Relaxed surfaces of KSbTi2O6 (P-3)

Miller indices refer to the conventional cell with roughly a = 5.2 Å, c = 12.8 Å. A slab's termination, or an adsorbate's site, needn't be the most stable one. Unless it was free, the lattice is the bulk crystal's, which may come from another functional.

A (0001) slab (2 K, 12 O, 2 Sb and 4 Ti atoms), relaxed in r2SCAN:
20
Lattice="5.22 0 0 -2.61 4.5207 0 0 0 25.5602" pbc="T T F"
Sb 0 3.014 7.78
O 0.868 1.512 8.726
O -1.735 3.013 8.726
O 0.867 4.516 8.726
Ti 2.61 1.507 9.861
Ti 0 0 9.95
O 1.545 0.367 10.888
O 4.13 1.154 10.888
O 2.156 2.999 10.888
K 0 3.014 12.255
K 2.61 1.507 13.305
O 0.454 1.522 14.672
O -1.52 3.366 14.672
O 1.065 4.153 14.672
Ti 0 0 15.61
Ti 0 3.014 15.699
O 1.743 0.005 16.834
O 4.345 1.507 16.834
O 1.742 3.009 16.834
Sb 2.61 1.507 17.78
